Relaxed structures: Fm-3m RbI(100) on Pnma CsPbBr3(010)

5 cells of RbI(100) on 2 of CsPbBr3(010), with [031] along [101]; the film is strained by +3.1% and −2.9% in the plane and +0.2% along its normal. The learned potential PET-MAD placed the film on the substrate, for up to three pairs of terminations. DFT then relaxed up to 6 Å on each side of the interface, with the rest of the substrate held and the rest of the film rigid, and the same atoms of each slab alone.

The interface (48 Br, 16 Cs, 25 I, 16 Pb and 25 Rb atoms), relaxed in r2SCAN+rVV10:
130
Lattice="7.9385 8.429 0 -7.9385 8.429 0 0 0 51.84" pbc="T T F"
Br 3.622 4.257 6.639
Br -7.605 8.458 6.634
Br 0.334 8.458 6.634
Br 3.622 12.686 6.639
Cs -0.029 3.66 6.921
Cs -3.928 7.874 6.921
Cs 4.011 7.874 6.921
Cs -0.029 12.089 6.921
Br -1.514 5.88 9.243
Br -2.453 10.093 9.24
Br 5.485 10.093 9.24
Br -1.514 14.309 9.243
Pb 3.96 4.213 9.561
Pb -7.927 8.424 9.557
Pb 0.011 8.424 9.557
Pb 3.96 12.642 9.561
Br 1.503 2.573 10.03
Br -5.47 6.785 10.03
Br 2.468 6.785 10.03
Br 1.503 11.002 10.03
Br -3.457 4.184 12.592
Cs 0.179 4.796 12.592
Br -0.513 8.398 12.592
Br 7.426 8.398 12.592
Cs -4.148 9.011 12.592
Cs 3.791 9.011 12.592
Br -3.457 12.613 12.592
Cs 0.179 13.225 12.592
Br 1.507 2.561 15.123
Br -5.476 6.776 15.123
Br 2.463 6.776 15.123
Br 1.507 10.99 15.123
Pb 0 0 15.532
Pb -3.969 4.215 15.532
Pb 3.969 4.215 15.532
Pb 0 8.429 15.532
Br -1.507 5.868 15.94
Br -2.463 10.082 15.94
Br 5.476 10.082 15.94
Br -1.507 14.297 15.94
Cs -0.179 3.633 18.471
Br 3.457 4.245 18.471
Cs -3.791 7.847 18.471
Cs 4.148 7.847 18.471
Br -7.426 8.46 18.471
Br 0.513 8.46 18.471
Cs -0.179 12.062 18.471
Br 3.457 12.674 18.471
Br -1.507 5.868 21.002
Br -2.463 10.082 21.002
Br 5.476 10.082 21.002
Br -1.507 14.297 21.002
Pb 0 0 21.41
Pb -3.969 4.215 21.41
Pb 3.969 4.215 21.41
Pb 0 8.429 21.41
Br 1.507 2.561 21.819
Br -5.476 6.776 21.819
Br 2.463 6.776 21.819
Br 1.507 10.99 21.819
Cs 0.003 4.803 24.198
Cs 4.065 8.765 24.31
Cs -4.279 9.142 24.313
Br -0.728 8.433 24.364
Br 7.764 8.393 24.431
Br -3.395 12.797 24.384
Br -3.643 3.976 24.466
Cs 0.339 13.089 24.571
Br 2.13 6.801 26.529
Br 1.548 2.816 26.683
Br -5.305 6.72 26.965
Br 1.517 10.655 27.139
Pb 3.952 4.706 27.243
Pb -0.452 8.405 27.29
Pb -7.513 8.633 27.301
Br -1.494 5.551 27.405
Br 5.532 9.793 27.428
Br -2.692 10.242 27.42
Pb 4.077 12.281 27.428
Br -1.459 14.567 27.395
Rb 0.179 4.478 30.19
I 3.351 5.995 30.45
I -6.335 9.588 30.447
Rb -4.535 6.515 30.461
Rb 6.361 7.823 30.538
Rb 1.964 9.695 30.512
I -1.129 7.972 30.606
Rb -2.797 11.204 30.675
I 4.842 11.668 30.707
I 0.331 13.026 30.747
I 0.203 4.529 34.093
Rb 3.368 6.181 34.191
I -4.546 6.326 34.188
Rb -1.319 7.889 34.246
I 6.484 7.952 34.188
Rb -6.2 9.612 34.184
I 1.836 9.582 34.186
I -2.97 11.247 34.25
Rb 4.949 11.358 34.273
Rb 0.232 12.986 34.259
Rb 0.193 4.531 37.869
Rb -4.57 6.217 37.869
I 3.369 6.217 37.869
I -1.394 7.903 37.869
Rb 6.544 7.903 37.869
I -6.158 9.589 37.869
Rb 1.781 9.589 37.869
Rb -2.982 11.275 37.869
I 4.956 11.275 37.869
I 0.193 12.96 37.869
I 0.191 4.535 41.532
I -4.572 6.22 41.532
Rb 3.38 6.227 41.538
Rb -1.383 7.913 41.538
I 6.541 7.906 41.532
Rb -6.146 9.598 41.538
I 1.778 9.592 41.532
I -2.985 11.278 41.532
Rb 4.968 11.284 41.538
Rb 0.204 12.97 41.538
Rb 0.196 4.536 45.181
Rb -4.567 6.222 45.181
I 3.37 6.222 45.206
I -1.393 7.908 45.206
Rb 6.546 7.907 45.181
I -6.156 9.594 45.206
Rb 1.783 9.593 45.181
Rb -2.98 11.279 45.181
I 4.958 11.279 45.206
I 0.195 12.965 45.206

The strained slab of Fm-3m RbI(100) alone (25 I and 25 Rb atoms), relaxed in r2SCAN+rVV10:
50
Lattice="7.9385 8.429 0 -7.9385 8.429 0 0 0 28" pbc="T T F"
Rb 0.196 4.522 6.723
Rb -4.573 6.218 6.714
I 3.362 6.227 6.659
I -1.4 7.916 6.666
Rb 6.542 7.901 6.711
I -6.163 9.591 6.666
Rb 1.776 9.593 6.705
Rb -2.985 11.28 6.709
I 4.949 11.284 6.661
I 0.188 12.972 6.662
Rb 3.372 6.233 10.337
Rb -1.391 7.912 10.337
I 6.55 7.916 10.347
Rb -6.15 9.594 10.333
I -2.979 11.288 10.348
Rb 4.962 11.287 10.333
Rb 0.206 12.973 10.335
I 0.203 4.546 10.355
I -4.561 6.224 10.351
I 1.782 9.605 10.35
Rb 0.193 4.531 14.004
Rb -4.57 6.217 14.004
I 3.369 6.217 14.004
I -1.394 7.903 14.004
Rb 6.544 7.903 14.004
I -6.158 9.589 14.004
Rb 1.781 9.589 14.004
Rb -2.982 11.275 14.004
I 4.956 11.275 14.004
I 0.193 12.96 14.004
I 0.191 4.535 17.666
I -4.572 6.22 17.666
Rb 3.38 6.227 17.673
Rb -1.383 7.913 17.673
I 6.541 7.906 17.666
Rb -6.146 9.598 17.673
I 1.778 9.592 17.666
I -2.985 11.278 17.666
Rb 4.968 11.284 17.673
Rb 0.204 12.97 17.673
Rb 0.196 4.536 21.316
Rb -4.567 6.222 21.316
I 3.37 6.222 21.341
I -1.393 7.908 21.341
Rb 6.546 7.907 21.316
I -6.156 9.594 21.341
Rb 1.783 9.593 21.316
Rb -2.98 11.279 21.316
I 4.958 11.279 21.341
I 0.195 12.965 21.341

The interface (48 Br, 16 Cs, 25 I, 16 Pb and 25 Rb atoms), relaxed in r2SCAN+rVV10:
130
Lattice="7.9385 8.429 0 -7.9385 8.429 0 0 0 51.84" pbc="T T F"
Br 1.505 2.503 6.52
Br -5.462 6.724 6.52
Br 2.477 6.724 6.52
Br 1.505 10.932 6.52
Pb 0.044 8.354 6.743
Pb -4.011 12.571 6.743
Pb 3.928 12.571 6.743
Pb 0.044 16.783 6.743
Br -1.63 5.936 7.308
Br -2.333 10.151 7.301
Br 5.606 10.151 7.301
Br -1.63 14.365 7.308
Cs -0.17 3.653 9.619
Br 3.457 4.221 9.573
Cs -3.786 7.87 9.618
Cs 4.153 7.87 9.618
Br -7.423 8.433 9.569
Br 0.515 8.433 9.569
Cs -0.171 12.082 9.619
Br 3.457 12.65 9.573
Br -1.507 5.868 12.165
Br -2.463 10.082 12.165
Br 5.476 10.082 12.165
Br -1.507 14.297 12.165
Pb 0 0 12.573
Pb -3.969 4.215 12.573
Pb 3.969 4.215 12.573
Pb 0 8.429 12.573
Br 1.507 2.561 12.982
Br -5.476 6.776 12.982
Br 2.463 6.776 12.982
Br 1.507 10.99 12.982
Br -3.457 4.184 15.513
Cs 0.179 4.796 15.513
Br -0.513 8.398 15.513
Br 7.426 8.398 15.513
Cs -4.148 9.011 15.513
Cs 3.791 9.011 15.513
Br -3.457 12.613 15.513
Cs 0.179 13.225 15.513
Br 1.507 2.561 18.044
Br -5.476 6.776 18.044
Br 2.463 6.776 18.044
Br 1.507 10.99 18.044
Pb 0 0 18.452
Pb -3.969 4.215 18.452
Pb 3.969 4.215 18.452
Pb 0 8.429 18.452
Br -1.507 5.868 18.86
Br -2.463 10.082 18.86
Br 5.476 10.082 18.86
Br -1.507 14.297 18.86
Cs -0.179 3.633 21.391
Br 3.457 4.245 21.391
Cs -3.791 7.847 21.391
Cs 4.148 7.847 21.391
Br -7.426 8.46 21.391
Br 0.513 8.46 21.391
Cs -0.179 12.062 21.391
Br 3.457 12.674 21.391
Br -1.675 5.785 23.801
Br -2.479 10.119 23.915
Br -1.45 14.441 23.943
Br 5.565 10.143 23.976
Pb -7.794 8.521 24.343
Pb 4.087 4.338 24.378
Pb -0.204 8.29 24.43
Pb 3.814 12.527 24.374
Br 1.627 2.64 24.561
Br 2.306 6.663 24.622
Br 1.385 10.86 24.693
Br -5.37 6.844 24.764
Cs -0.476 4.258 26.871
Cs 4.197 8.499 26.941
Cs 0.42 13.424 27.032
Cs -4.215 9.409 27.057
Br -0.097 0.305 27.338
Br -0.963 7.812 27.259
Br -3.282 13.014 27.335
Br 3.973 12.171 27.355
Rb 1.957 5.95 30.635
Rb -2.654 7.527 30.555
I 1.852 14.407 30.568
Rb 0.257 0.805 30.702
I -1.122 4.208 30.698
I 5.002 7.703 30.67
I 0.413 9.462 30.721
I -4.5 10.807 30.694
Rb 3.538 11.164 30.655
Rb -1.459 12.683 30.669
I 0.31 0.852 34.341
Rb -1.24 4.229 34.331
I 1.926 5.908 34.289
I -2.831 7.582 34.26
Rb 5.063 7.636 34.317
Rb 0.337 9.311 34.304
Rb -4.441 10.936 34.314
I 3.51 11.018 34.319
I -1.295 12.692 34.302
Rb 1.904 14.359 34.264
Rb 0.312 0.862 37.957
I -1.276 4.233 37.957
Rb 1.9 5.919 37.957
Rb -2.863 7.605 37.957
I 5.075 7.605 37.957
I 0.312 9.291 37.957
I -4.451 10.976 37.957
Rb 3.487 10.976 37.957
Rb -1.276 12.662 37.957
I 1.9 14.348 37.957
I 0.309 0.865 41.619
Rb -1.264 4.243 41.626
I 1.897 5.922 41.619
I -2.866 7.608 41.619
Rb 5.086 7.614 41.626
Rb 0.323 9.3 41.626
Rb -4.44 10.986 41.626
I 3.485 10.98 41.619
I -1.278 12.665 41.619
Rb 1.911 14.358 41.626
Rb 0.315 0.866 45.269
I -1.274 4.238 45.294
Rb 1.902 5.924 45.269
Rb -2.861 7.609 45.269
I 5.077 7.61 45.294
I 0.313 9.295 45.294
I -4.45 10.981 45.294
Rb 3.49 10.981 45.269
Rb -1.273 12.667 45.269
I 1.901 14.353 45.294
